Relaxed structures from a DFT study of the etch step (*Ge)(*GeH)(*Si)Si(OH) + HF(g) + HF(g) → (*GeH)(*Si)SiF(OH) + *GeH + HF(g) (HF breaking the Si-Ge back bond, with a second HF as the proton's relay) on Si0.5Ge0.5(100), with OH on each dimer's Si and H on its Ge, on alternate sides of the row

They can include metastable forms, forms that only their symmetry keeps from distorting, and reference structures, such as a clean host or a free molecule. Many lattices were held, and may come from another functional. Learned potentials proposed many of the starting structures, and made any amorphous part.

A slab (2 F, 28 Ge, 26 H, 4 O and 28 Si atoms), relaxed in r2SCAN+rVV10 with the first 32 atoms held:
88
Lattice="11.0667 0 0 0 11.0667 0 0 0 25" pbc="T T F"
H 3.598 0.842 6.015
H 9.121 0.841 6.005
H 4.704 1.916 6.021
H 10.257 1.954 6.036
H 0.807 3.582 6.037
H 6.372 3.599 6.016
H 1.93 4.685 6.029
H 7.483 4.721 6.046
H 9.133 6.326 6.044
H 3.584 6.371 6
H 4.724 7.489 6.036
H 10.237 7.505 6.044
H 0.831 9.102 6.049
H 6.342 9.119 6.042
H 1.928 10.234 6.016
H 7.467 10.225 6.018
Ge 2.767 0 6.959
Ge 8.3 0 6.959
Si 0 2.767 6.959
Ge 5.533 2.767 6.959
Ge 2.767 5.533 6.959
Si 8.3 5.533 6.959
Si 0 8.3 6.959
Si 5.533 8.3 6.959
Si 1.383 1.383 8.343
Ge 6.917 1.383 8.343
Si 4.15 4.15 8.343
Ge 9.683 4.15 8.343
Si 1.383 6.917 8.343
Si 6.917 6.917 8.343
Ge 4.15 9.683 8.343
Ge 9.683 9.683 8.343
Si 2.718 2.811 9.673
Si 0.044 5.519 9.705
Ge 5.544 5.527 9.727
Ge 2.757 8.278 9.747
Si 8.254 8.302 9.692
Si 5.548 11.045 9.714
Ge 0.002 0.044 9.765
Ge 8.339 2.737 9.793
Ge 4.108 1.377 10.981
Ge 9.657 6.903 11.004
Si 1.354 4.129 11.128
Si 6.948 4.162 11.075
Si 1.399 9.7 11.068
Si 9.72 1.394 11.239
Ge 4.174 6.917 11.222
Ge 6.905 9.669 11.175
Ge 5.546 2.75 12.355
Si 8.281 5.54 12.396
Ge 11.052 8.329 12.383
Si 2.768 11.053 12.372
Si 0.031 2.769 12.584
Ge 2.722 5.496 12.596
Ge 8.344 11.054 12.649
Si 5.542 8.307 12.652
Si 1.444 1.29 13.82
Si 4.085 9.767 13.847
Ge 4.205 4.055 13.899
Ge 9.652 4.242 13.895
Si 6.989 6.855 13.878
Ge 1.306 6.989 13.933
Si 9.767 9.601 13.942
Ge 6.832 1.427 13.952
Si 5.001 0.43 15.132
Ge 3.26 2.17 15.137
Si 6.017 5.063 15.072
Ge 2.259 8.894 15.136
Si 0.483 10.61 15.091
Ge 7.766 3.331 15.177
Si 10.585 6.039 15.192
Ge 8.819 7.76 15.173
H 2.834 2.545 16.58
H 8.125 3.002 16.646
O 5.376 5.447 16.597
H 8.377 8.145 16.603
H 2.653 8.575 16.595
O 5.355 10.927 16.645
O 11.055 11.052 16.611
O 11.015 5.617 16.728
H 3.911 5.528 16.826
H 0.897 5.583 16.91
H 0.611 0.484 17.148
F 2.985 5.768 17.085
H 5.737 6.182 17.117
H 5.851 0.434 17.236
H 3.768 7.024 18.022
F 4.55 7.443 18.331

A slab (2 F, 28 Ge, 26 H, 4 O and 28 Si atoms), relaxed in r2SCAN+rVV10 with the first 32 atoms held:
88
Lattice="11.0667 0 0 0 11.0667 0 0 0 25" pbc="T T F"
H 3.598 0.842 6.015
H 9.121 0.841 6.005
H 4.704 1.916 6.021
H 10.257 1.954 6.036
H 0.807 3.582 6.037
H 6.372 3.599 6.016
H 1.93 4.685 6.029
H 7.483 4.721 6.046
H 9.133 6.326 6.044
H 3.584 6.371 6
H 4.724 7.489 6.036
H 10.237 7.505 6.044
H 0.831 9.102 6.049
H 6.342 9.119 6.042
H 1.928 10.234 6.016
H 7.467 10.225 6.018
Ge 2.767 0 6.959
Ge 8.3 0 6.959
Si 0 2.767 6.959
Ge 5.533 2.767 6.959
Ge 2.767 5.533 6.959
Si 8.3 5.533 6.959
Si 0 8.3 6.959
Si 5.533 8.3 6.959
Si 1.383 1.383 8.343
Ge 6.917 1.383 8.343
Si 4.15 4.15 8.343
Ge 9.683 4.15 8.343
Si 1.383 6.917 8.343
Si 6.917 6.917 8.343
Ge 4.15 9.683 8.343
Ge 9.683 9.683 8.343
Si 2.728 2.808 9.675
Si 0.044 5.521 9.694
Ge 5.543 5.526 9.726
Ge 2.758 8.277 9.748
Si 8.253 8.299 9.695
Si 5.551 11.041 9.721
Ge 0.002 0.045 9.765
Ge 8.334 2.739 9.797
Ge 4.116 1.376 10.998
Ge 9.67 6.905 10.997
Si 1.354 4.13 11.109
Si 6.952 4.178 11.082
Si 1.406 9.706 11.064
Si 9.714 1.393 11.238
Ge 4.18 6.914 11.228
Ge 6.893 9.651 11.189
Ge 5.565 2.767 12.381
Si 8.309 5.537 12.392
Ge 11.055 8.341 12.371
Si 2.783 11.037 12.384
Si 0.047 2.767 12.563
Ge 2.663 5.551 12.59
Ge 8.328 11.052 12.646
Si 5.528 8.287 12.688
Si 1.415 1.254 13.8
Ge 3.964 3.89 13.813
Ge 9.703 4.244 13.876
Si 7.039 6.86 13.868
Si 9.757 9.603 13.921
Si 4.071 9.743 13.887
Ge 6.824 1.423 13.971
Ge 1.28 7.024 13.958
H 4.968 4.734 14.847
Si 0.45 10.601 15.083
Si 4.998 0.405 15.161
Ge 3.19 2.069 15.201
Ge 7.909 3.24 15.2
Si 10.586 6.047 15.212
Ge 8.837 7.779 15.178
Ge 2.234 8.908 15.182
Si 6.44 5.163 15.377
F 4.271 6.86 15.914
H 3.391 6.123 16.079
F 2.57 5.365 16.177
O 10.981 0.013 16.577
H 2.76 2.533 16.605
H 8.338 2.841 16.627
H 8.359 8.179 16.586
H 0.978 5.507 16.743
O 0 5.634 16.716
H 2.545 8.631 16.66
O 5.375 10.918 16.671
O 6.188 5.509 16.942
H 5.475 6.188 16.978
H 0.542 0.448 17.162
H 5.864 0.433 17.261

A slab (2 F, 28 Ge, 26 H, 4 O and 28 Si atoms), relaxed in r2SCAN+rVV10 with the first 32 atoms held:
88
Lattice="11.0667 0 0 0 11.0667 0 0 0 25" pbc="T T F"
H 3.598 0.842 6.015
H 9.121 0.841 6.005
H 4.704 1.916 6.021
H 10.257 1.954 6.036
H 0.807 3.582 6.037
H 6.372 3.599 6.016
H 1.93 4.685 6.029
H 7.483 4.721 6.046
H 9.133 6.326 6.044
H 3.584 6.371 6
H 4.724 7.489 6.036
H 10.237 7.505 6.044
H 0.831 9.102 6.049
H 6.342 9.119 6.042
H 1.928 10.234 6.016
H 7.467 10.225 6.018
Ge 2.767 0 6.959
Ge 8.3 0 6.959
Si 0 2.767 6.959
Ge 5.533 2.767 6.959
Ge 2.767 5.533 6.959
Si 8.3 5.533 6.959
Si 0 8.3 6.959
Si 5.533 8.3 6.959
Si 1.383 1.383 8.343
Ge 6.917 1.383 8.343
Si 4.15 4.15 8.343
Ge 9.683 4.15 8.343
Si 1.383 6.917 8.343
Si 6.917 6.917 8.343
Ge 4.15 9.683 8.343
Ge 9.683 9.683 8.343
Si 2.721 2.807 9.667
Si 0.02 5.527 9.698
Ge 5.547 5.53 9.729
Ge 2.769 8.276 9.746
Si 8.254 8.293 9.7
Si 5.555 11.026 9.723
Ge 0.002 0.048 9.764
Ge 8.333 2.754 9.797
Ge 4.119 1.373 10.974
Ge 9.637 6.894 11.034
Si 1.326 4.127 11.086
Si 6.954 4.187 11.095
Si 1.413 9.706 11.053
Si 9.717 1.409 11.231
Ge 4.179 6.911 11.234
Ge 6.9 9.633 11.205
Ge 5.543 2.768 12.343
Ge 11.065 8.341 12.358
Si 2.784 11.05 12.368
Ge 2.655 5.506 12.533
Si 8.273 5.535 12.472
Ge 8.333 0.008 12.627
Si 0.043 2.776 12.576
Si 5.545 8.26 12.727
Si 1.468 1.302 13.809
Ge 4.075 4.014 13.788
Ge 6.814 1.442 13.931
Ge 9.692 4.234 13.931
Ge 1.302 7 13.916
Si 9.82 9.677 13.885
Si 4.086 9.765 13.864
Si 7.045 6.855 14.02
H 5.037 4.99 14.497
Si 5.002 0.441 15.132
Ge 3.26 2.177 15.147
Ge 8.918 7.878 15.13
Ge 2.256 8.893 15.138
Si 0.511 10.639 15.078
Ge 7.91 3.173 15.25
Si 10.599 6.084 15.211
Si 6.804 5.259 15.823
F 2.838 5.555 16.5
O 11.059 0.015 16.591
H 2.821 2.57 16.578
H 8.453 2.613 16.586
H 3.768 5.446 16.605
H 8.514 8.323 16.561
H 2.644 8.543 16.591
F 5.403 5.255 16.694
O 5.388 10.967 16.652
O 11.034 5.725 16.758
H 0.918 5.633 16.907
O 7.89 5.636 17.002
H 0.586 0.567 17.11
H 5.96 0.464 17.183
H 7.895 6.51 17.407

A slab (2 F, 28 Ge, 26 H, 4 O and 28 Si atoms), relaxed in r2SCAN+rVV10 with the first 32 atoms held:
88
Lattice="11.0667 0 0 0 11.0667 0 0 0 25" pbc="T T F"
H 3.598 0.842 6.015
H 9.121 0.841 6.005
H 4.704 1.916 6.021
H 10.257 1.954 6.036
H 0.807 3.582 6.037
H 6.372 3.599 6.016
H 1.93 4.685 6.029
H 7.483 4.721 6.046
H 9.133 6.326 6.044
H 3.584 6.371 6
H 4.724 7.489 6.036
H 10.237 7.505 6.044
H 0.831 9.102 6.049
H 6.342 9.119 6.042
H 1.928 10.234 6.016
H 7.467 10.225 6.018
Ge 2.767 0 6.959
Ge 8.3 0 6.959
Si 0 2.767 6.959
Ge 5.533 2.767 6.959
Ge 2.767 5.533 6.959
Si 8.3 5.533 6.959
Si 0 8.3 6.959
Si 5.533 8.3 6.959
Si 1.383 1.383 8.343
Ge 6.917 1.383 8.343
Si 4.15 4.15 8.343
Ge 9.683 4.15 8.343
Si 1.383 6.917 8.343
Si 6.917 6.917 8.343
Ge 4.15 9.683 8.343
Ge 9.683 9.683 8.343
Si 2.717 2.813 9.676
Si 0.046 5.518 9.705
Ge 5.547 5.522 9.726
Ge 2.76 8.273 9.747
Si 8.255 8.303 9.693
Si 5.547 11.049 9.716
Ge 0.002 0.043 9.763
Ge 8.339 2.736 9.796
Ge 4.113 1.386 10.988
Ge 9.661 6.903 11.002
Si 1.354 4.132 11.135
Si 6.95 4.161 11.081
Si 1.398 9.698 11.06
Si 9.724 1.395 11.241
Ge 4.176 6.908 11.222
Ge 6.907 9.676 11.174
Ge 5.541 2.765 12.377
Si 8.287 5.54 12.394
Ge 11.058 8.327 12.38
Si 2.764 11.053 12.362
Si 0.029 2.769 12.591
Ge 2.724 5.492 12.607
Si 5.549 8.302 12.639
Ge 8.351 11.058 12.655
Si 1.445 1.283 13.82
Si 4.074 9.748 13.822
Ge 4.206 4.066 13.934
Ge 9.646 4.244 13.907
Si 6.998 6.859 13.865
Ge 1.308 6.987 13.933
Si 9.773 9.596 13.939
Ge 6.851 1.448 13.964
Si 4.991 0.43 15.068
Ge 3.256 2.166 15.146
Si 5.997 5.123 15.107
Ge 2.261 8.886 15.141
Si 0.486 10.603 15.091
Ge 7.746 3.367 15.212
Si 10.588 6.044 15.196
Ge 8.825 7.759 15.169
H 2.848 2.484 16.605
O 5.381 5.65 16.589
H 8.402 8.147 16.6
H 2.675 8.546 16.589
O 5.367 10.859 16.604
O 11.05 11.055 16.607
H 8.129 3.006 16.667
F 2.847 5.488 16.658
H 3.812 5.557 16.697
O 11.015 5.642 16.734
H 5.607 6.569 16.821
F 5.634 8.376 16.779
H 5.531 9.341 16.759
H 0.901 5.577 16.899
H 0.589 0.528 17.124
H 5.915 0.335 17.181

A slab (2 F, 28 Ge, 26 H, 4 O and 28 Si atoms), relaxed in r2SCAN+rVV10 with the first 32 atoms held:
88
Lattice="11.0667 0 0 0 11.0667 0 0 0 25" pbc="T T F"
H 3.598 0.842 6.015
H 9.121 0.841 6.005
H 4.704 1.916 6.021
H 10.257 1.954 6.036
H 0.807 3.582 6.037
H 6.372 3.599 6.016
H 1.93 4.685 6.029
H 7.483 4.721 6.046
H 9.133 6.326 6.044
H 3.584 6.371 6
H 4.724 7.489 6.036
H 10.237 7.505 6.044
H 0.831 9.102 6.049
H 6.342 9.119 6.042
H 1.928 10.234 6.016
H 7.467 10.225 6.018
Ge 2.767 0 6.959
Ge 8.3 0 6.959
Si 0 2.767 6.959
Ge 5.533 2.767 6.959
Ge 2.767 5.533 6.959
Si 8.3 5.533 6.959
Si 0 8.3 6.959
Si 5.533 8.3 6.959
Si 1.383 1.383 8.343
Ge 6.917 1.383 8.343
Si 4.15 4.15 8.343
Ge 9.683 4.15 8.343
Si 1.383 6.917 8.343
Si 6.917 6.917 8.343
Ge 4.15 9.683 8.343
Ge 9.683 9.683 8.343
Si 2.719 2.811 9.675
Si 0.049 5.517 9.703
Ge 5.544 5.524 9.728
Ge 2.756 8.277 9.746
Si 8.253 8.304 9.691
Si 5.546 11.051 9.717
Ge 0.001 0.044 9.766
Ge 8.337 2.736 9.795
Ge 4.11 1.386 10.992
Ge 9.664 6.906 10.995
Si 1.356 4.128 11.131
Si 6.944 4.157 11.081
Si 1.399 9.702 11.066
Si 9.718 1.393 11.241
Ge 4.173 6.915 11.221
Ge 6.904 9.674 11.173
Ge 5.54 2.76 12.384
Si 8.289 5.54 12.38
Ge 11.052 8.33 12.38
Si 2.77 11.05 12.371
Si 0.034 2.764 12.584
Ge 2.72 5.497 12.602
Si 5.537 8.312 12.644
Ge 8.337 11.061 12.655
Si 1.447 1.286 13.82
Si 7 6.864 13.848
Si 4.081 9.762 13.848
Ge 4.188 4.064 13.937
Ge 9.655 4.245 13.887
Ge 1.3 6.988 13.933
Si 9.766 9.604 13.937
Ge 6.814 1.414 13.977
Si 6.05 5.07 15.042
Ge 2.256 8.886 15.135
Si 0.485 10.603 15.09
Si 4.98 0.419 15.167
Ge 3.252 2.162 15.157
Ge 7.778 3.32 15.175
Si 10.574 6.047 15.188
Ge 8.815 7.764 15.163
H 2.81 2.522 16.596
O 5.533 5.623 16.62
H 8.377 8.142 16.594
H 2.643 8.546 16.59
O 11.061 11.047 16.611
H 8.123 3.046 16.66
O 10.973 5.643 16.737
H 5.541 7.257 16.723
F 5.498 8.21 16.683
O 5.301 11.065 16.728
F 2.898 5.54 16.845
H 3.846 5.547 16.804
H 0.851 5.574 16.927
H 5.445 10.124 16.895
H 0.621 0.482 17.142
H 6 5.215 17.36

A slab (2 F, 28 Ge, 26 H, 4 O and 28 Si atoms), relaxed in r2SCAN+rVV10 with the first 32 atoms held:
88
Lattice="11.0667 0 0 0 11.0667 0 0 0 25" pbc="T T F"
H 3.598 0.842 6.015
H 9.121 0.841 6.005
H 4.704 1.916 6.021
H 10.257 1.954 6.036
H 0.807 3.582 6.037
H 6.372 3.599 6.016
H 1.93 4.685 6.029
H 7.483 4.721 6.046
H 9.133 6.326 6.044
H 3.584 6.371 6
H 4.724 7.489 6.036
H 10.237 7.505 6.044
H 0.831 9.102 6.049
H 6.342 9.119 6.042
H 1.928 10.234 6.016
H 7.467 10.225 6.018
Ge 2.767 0 6.959
Ge 8.3 0 6.959
Si 0 2.767 6.959
Ge 5.533 2.767 6.959
Ge 2.767 5.533 6.959
Si 8.3 5.533 6.959
Si 0 8.3 6.959
Si 5.533 8.3 6.959
Si 1.383 1.383 8.343
Ge 6.917 1.383 8.343
Si 4.15 4.15 8.343
Ge 9.683 4.15 8.343
Si 1.383 6.917 8.343
Si 6.917 6.917 8.343
Ge 4.15 9.683 8.343
Ge 9.683 9.683 8.343
Si 2.721 2.811 9.674
Si 0.053 5.516 9.703
Ge 5.539 5.526 9.728
Ge 2.753 8.277 9.745
Si 8.255 8.304 9.689
Si 5.544 11.055 9.72
Ge 0 0.042 9.767
Ge 8.333 2.737 9.793
Ge 4.111 1.393 10.999
Ge 9.668 6.906 10.991
Si 1.363 4.128 11.132
Si 6.937 4.156 11.077
Si 1.399 9.698 11.069
Si 9.716 1.395 11.236
Ge 4.164 6.915 11.222
Ge 6.907 9.676 11.17
Ge 5.541 2.768 12.4
Si 8.294 5.535 12.363
Ge 11.052 8.326 12.389
Si 2.769 11.051 12.37
Si 0.036 2.764 12.575
Ge 2.722 5.494 12.617
Si 5.535 8.312 12.632
Ge 8.334 0.002 12.651
Si 1.444 1.285 13.818
Si 6.996 6.855 13.819
Si 4.084 9.762 13.844
Ge 9.646 4.232 13.869
Si 9.768 9.618 13.936
Ge 6.822 1.421 13.984
Ge 4.201 4.077 13.968
Ge 1.292 6.978 13.953
Si 6.071 5.087 15.067
Ge 8.792 7.781 15.137
Ge 2.267 8.88 15.138
Si 0.492 10.601 15.097
Si 4.987 0.411 15.162
Ge 3.251 2.156 15.151
Ge 7.785 3.322 15.181
Si 10.521 6.052 15.173
H 2.79 2.501 16.59
H 8.185 3.034 16.642
O 5.616 5.631 16.623
H 8.336 8.133 16.574
H 2.674 8.538 16.589
O 0.002 11.041 16.619
O 5.3 10.921 16.675
O 10.794 5.701 16.768
H 0.44 5.089 16.978
H 6.141 6.351 16.995
H 0.668 0.345 17.206
H 5.512 0.552 17.319
H 4.907 4.812 17.591
F 5.82 2.14 18.058
H 5.244 2.9 18.166
F 4.447 4.191 18.211

A slab (2 F, 28 Ge, 26 H, 4 O and 28 Si atoms), relaxed in r2SCAN+rVV10 with the first 32 atoms held:
88
Lattice="11.0667 0 0 0 11.0667 0 0 0 25" pbc="T T F"
H 3.598 0.842 6.015
H 9.121 0.841 6.005
H 4.704 1.916 6.021
H 10.257 1.954 6.036
H 0.807 3.582 6.037
H 6.372 3.599 6.016
H 1.93 4.685 6.029
H 7.483 4.721 6.046
H 9.133 6.326 6.044
H 3.584 6.371 6
H 4.724 7.489 6.036
H 10.237 7.505 6.044
H 0.831 9.102 6.049
H 6.342 9.119 6.042
H 1.928 10.234 6.016
H 7.467 10.225 6.018
Ge 2.767 0 6.959
Ge 8.3 0 6.959
Si 0 2.767 6.959
Ge 5.533 2.767 6.959
Ge 2.767 5.533 6.959
Si 8.3 5.533 6.959
Si 0 8.3 6.959
Si 5.533 8.3 6.959
Si 1.383 1.383 8.343
Ge 6.917 1.383 8.343
Si 4.15 4.15 8.343
Ge 9.683 4.15 8.343
Si 1.383 6.917 8.343
Si 6.917 6.917 8.343
Ge 4.15 9.683 8.343
Ge 9.683 9.683 8.343
Si 2.718 2.812 9.672
Si 0.045 5.519 9.705
Ge 5.544 5.526 9.726
Ge 2.757 8.277 9.747
Si 8.254 8.302 9.692
Si 5.548 11.045 9.715
Ge 0.002 0.044 9.765
Ge 8.339 2.736 9.794
Ge 4.108 1.379 10.98
Ge 9.659 6.903 11.003
Si 1.355 4.13 11.129
Si 6.948 4.162 11.077
Si 1.399 9.701 11.067
Si 9.72 1.392 11.24
Ge 4.174 6.917 11.221
Ge 6.905 9.67 11.175
Ge 5.546 2.751 12.359
Si 8.284 5.539 12.394
Ge 11.051 8.33 12.383
Si 2.768 11.053 12.37
Si 0.032 2.767 12.582
Ge 2.723 5.495 12.596
Si 5.542 8.306 12.651
Ge 8.342 11.054 12.651
Si 1.443 1.288 13.819
Si 4.085 9.767 13.845
Ge 4.204 4.055 13.905
Ge 9.653 4.238 13.893
Si 6.989 6.851 13.875
Ge 1.306 6.99 13.931
Si 9.764 9.598 13.944
Ge 6.831 1.426 13.955
Si 4.999 0.428 15.134
Ge 3.257 2.167 15.139
Si 6.02 5.063 15.075
Ge 2.258 8.896 15.134
Si 0.48 10.609 15.091
Ge 7.768 3.329 15.177
Si 10.587 6.035 15.19
Ge 8.818 7.754 15.173
H 2.827 2.542 16.581
H 8.13 3 16.646
O 5.392 5.455 16.602
H 8.376 8.139 16.603
H 2.65 8.573 16.591
O 5.351 10.918 16.644
O 11.057 11.053 16.612
O 11.018 5.608 16.724
H 3.922 5.544 16.848
H 0.898 5.603 16.917
H 0.609 0.5 17.14
F 3.005 5.796 17.12
H 5.751 6.2 17.109
H 5.868 0.41 17.233
H 3.826 7.074 18.019
F 4.62 7.493 18.294

A slab (1 F, 28 Ge, 25 H, 4 O and 28 Si atoms), relaxed in r2SCAN+rVV10 with the first 32 atoms held:
86
Lattice="11.0667 0 0 0 11.0667 0 0 0 25" pbc="T T F"
H 3.598 0.842 6.015
H 9.121 0.841 6.005
H 4.704 1.916 6.021
H 10.257 1.954 6.036
H 0.807 3.582 6.037
H 6.372 3.599 6.016
H 1.93 4.685 6.029
H 7.483 4.721 6.046
H 9.133 6.326 6.044
H 3.584 6.371 6
H 4.724 7.489 6.036
H 10.237 7.505 6.044
H 0.831 9.102 6.049
H 6.342 9.119 6.042
H 1.928 10.234 6.016
H 7.467 10.225 6.018
Ge 2.767 0 6.959
Ge 8.3 0 6.959
Si 0 2.767 6.959
Ge 5.533 2.767 6.959
Ge 2.767 5.533 6.959
Si 8.3 5.533 6.959
Si 0 8.3 6.959
Si 5.533 8.3 6.959
Si 1.383 1.383 8.343
Ge 6.917 1.383 8.343
Si 4.15 4.15 8.343
Ge 9.683 4.15 8.343
Si 1.383 6.917 8.343
Si 6.917 6.917 8.343
Ge 4.15 9.683 8.343
Ge 9.683 9.683 8.343
Si 2.727 2.805 9.667
Si 0.02 5.529 9.697
Ge 5.537 5.536 9.729
Ge 2.769 8.277 9.745
Si 8.256 8.295 9.7
Si 5.556 11.027 9.726
Ge 0.003 0.044 9.765
Ge 8.329 2.756 9.791
Ge 4.127 1.378 10.983
Ge 9.643 6.898 11.035
Si 1.33 4.127 11.078
Si 6.946 4.189 11.084
Si 1.416 9.702 11.057
Si 9.715 1.41 11.219
Ge 4.172 6.916 11.241
Ge 6.9 9.629 11.207
Ge 5.543 2.785 12.356
Ge 0.007 8.336 12.373
Si 2.789 11.049 12.369
Ge 2.649 5.503 12.539
Si 8.262 5.54 12.452
Ge 8.334 0.016 12.617
Si 0.052 2.769 12.555
Si 5.546 8.252 12.735
Si 1.474 1.306 13.805
Ge 4.079 4.034 13.805
Ge 6.822 1.449 13.933
Ge 9.698 4.237 13.875
Ge 1.317 7.001 13.949
Si 9.823 9.693 13.876
Si 4.094 9.769 13.866
Si 7.039 6.835 14.025
H 4.997 5.027 14.531
Si 5.003 0.453 15.134
Ge 3.258 2.189 15.147
Ge 8.902 7.898 15.095
Si 0.513 10.647 15.077
Ge 7.956 3.172 15.233
Si 10.565 6.088 15.169
Ge 2.266 8.909 15.151
Si 6.858 5.241 15.855
H 8.542 2.599 16.549
H 8.514 8.323 16.538
O 0.001 0.026 16.592
H 2.812 2.571 16.579
H 2.656 8.561 16.604
F 5.492 5.192 16.704
O 10.94 5.67 16.721
O 5.377 10.975 16.655
O 7.974 5.665 17.02
H 0.594 0.588 17.1
H 5.883 0.501 17.218
H 10.148 5.425 17.222
H 7.858 6.532 17.429

A slab (1 F, 28 Ge, 25 H, 4 O and 28 Si atoms), relaxed in r2SCAN+rVV10 with the first 32 atoms held:
86
Lattice="11.0667 0 0 0 11.0667 0 0 0 25" pbc="T T F"
H 3.598 0.842 6.015
H 9.121 0.841 6.005
H 4.704 1.916 6.021
H 10.257 1.954 6.036
H 0.807 3.582 6.037
H 6.372 3.599 6.016
H 1.93 4.685 6.029
H 7.483 4.721 6.046
H 9.133 6.326 6.044
H 3.584 6.371 6
H 4.724 7.489 6.036
H 10.237 7.505 6.044
H 0.831 9.102 6.049
H 6.342 9.119 6.042
H 1.928 10.234 6.016
H 7.467 10.225 6.018
Ge 2.767 0 6.959
Ge 8.3 0 6.959
Si 0 2.767 6.959
Ge 5.533 2.767 6.959
Ge 2.767 5.533 6.959
Si 8.3 5.533 6.959
Si 0 8.3 6.959
Si 5.533 8.3 6.959
Si 1.383 1.383 8.343
Ge 6.917 1.383 8.343
Si 4.15 4.15 8.343
Ge 9.683 4.15 8.343
Si 1.383 6.917 8.343
Si 6.917 6.917 8.343
Ge 4.15 9.683 8.343
Ge 9.683 9.683 8.343
Si 2.725 2.804 9.666
Si 0.019 5.528 9.695
Ge 5.545 5.531 9.73
Ge 2.77 8.276 9.745
Si 8.253 8.295 9.699
Si 5.556 11.027 9.725
Ge 0.001 0.049 9.764
Ge 8.332 2.754 9.796
Ge 4.125 1.377 10.98
Ge 9.636 6.893 11.031
Si 1.322 4.122 11.077
Si 6.953 4.187 11.094
Si 1.415 9.707 11.051
Si 9.714 1.409 11.23
Ge 4.18 6.913 11.236
Ge 6.9 9.631 11.206
Ge 5.541 2.78 12.355
Ge 11.059 8.347 12.353
Si 2.788 11.048 12.368
Ge 2.65 5.498 12.521
Si 8.273 5.536 12.468
Ge 8.329 0.011 12.626
Si 0.045 2.773 12.571
Si 5.553 8.252 12.732
Si 1.472 1.301 13.806
Ge 4.071 4.029 13.799
Ge 6.816 1.447 13.936
Ge 9.69 4.228 13.92
Ge 1.298 6.998 13.902
Si 9.816 9.68 13.883
Si 4.093 9.764 13.862
Si 7.043 6.838 14.028
H 4.992 5.026 14.516
Si 5.001 0.446 15.133
Ge 3.257 2.184 15.146
Ge 8.911 7.881 15.122
Ge 2.257 8.892 15.125
Si 0.51 10.639 15.074
Si 10.589 6.082 15.191
Ge 7.918 3.174 15.251
Si 6.82 5.254 15.854
O 0.003 0.01 16.592
H 2.809 2.571 16.577
H 8.487 2.596 16.57
H 8.52 8.323 16.557
H 2.641 8.522 16.578
F 5.439 5.236 16.683
O 11.028 5.691 16.739
O 5.374 10.967 16.654
O 7.949 5.635 16.994
H 0.888 5.821 16.961
H 0.58 0.596 17.092
H 5.91 0.478 17.205
H 7.915 6.486 17.443

A slab (1 F, 28 Ge, 25 H, 4 O and 28 Si atoms), relaxed in r2SCAN+rVV10 with the first 32 atoms held:
86
Lattice="11.0667 0 0 0 11.0667 0 0 0 25" pbc="T T F"
H 3.598 0.842 6.015
H 9.121 0.841 6.006
H 4.704 1.916 6.021
H 10.257 1.954 6.036
H 0.807 3.582 6.037
H 6.372 3.599 6.017
H 1.93 4.685 6.029
H 7.483 4.721 6.046
H 9.133 6.326 6.044
H 3.584 6.371 6
H 4.724 7.488 6.036
H 10.237 7.505 6.044
H 0.831 9.102 6.049
H 6.342 9.119 6.042
H 1.928 10.234 6.017
H 7.467 10.225 6.018
Ge 2.767 0 6.959
Ge 8.3 0 6.959
Si 0 2.767 6.959
Ge 5.533 2.767 6.959
Ge 2.767 5.533 6.959
Si 8.3 5.533 6.959
Si 0 8.3 6.959
Si 5.533 8.3 6.959
Si 1.383 1.383 8.343
Ge 6.917 1.383 8.343
Si 4.15 4.15 8.343
Ge 9.683 4.15 8.343
Si 1.383 6.917 8.343
Si 6.917 6.917 8.343
Ge 4.15 9.683 8.343
Ge 9.683 9.683 8.343
Si 2.728 2.803 9.666
Si 0.018 5.53 9.696
Ge 5.539 5.535 9.731
Ge 2.771 8.275 9.745
Si 8.255 8.295 9.701
Si 5.556 11.026 9.728
Ge 0.003 0.044 9.765
Ge 8.33 2.755 9.793
Ge 4.128 1.379 10.985
Ge 9.639 6.896 11.037
Si 1.329 4.126 11.073
Si 6.947 4.188 11.087
Si 1.419 9.703 11.055
Si 9.714 1.408 11.221
Ge 4.175 6.915 11.243
Ge 6.897 9.624 11.212
Ge 5.546 2.784 12.362
Ge 0.004 8.339 12.366
Si 2.79 11.048 12.37
Ge 2.653 5.493 12.53
Si 8.254 5.544 12.458
Ge 8.332 0.013 12.618
Si 0.057 2.766 12.551
Si 5.553 8.242 12.746
Si 1.476 1.306 13.806
Ge 4.085 4.04 13.809
Ge 6.827 1.449 13.94
Ge 9.689 4.222 13.866
Ge 1.326 7.005 13.933
Si 9.82 9.687 13.871
Si 4.101 9.771 13.865
Si 7.038 6.821 14.054
H 4.982 5.047 14.536
Si 5.003 0.456 15.139
Ge 3.26 2.193 15.145
Si 10.547 6.093 15.117
Ge 8.889 7.912 15.111
Ge 2.266 8.915 15.142
Si 0.507 10.648 15.072
Ge 7.957 3.171 15.246
Si 6.9 5.25 15.927
H 8.582 2.571 16.532
O 11.065 0.014 16.592
H 2.81 2.573 16.577
H 8.55 8.318 16.559
H 2.646 8.554 16.598
F 5.5 5.16 16.703
O 10.751 5.558 16.696
O 5.359 10.971 16.659
H 0.581 0.591 17.096
H 8.826 5.569 17.133
H 5.871 0.482 17.234
O 7.871 5.738 17.153
H 0.176 6.141 17.286
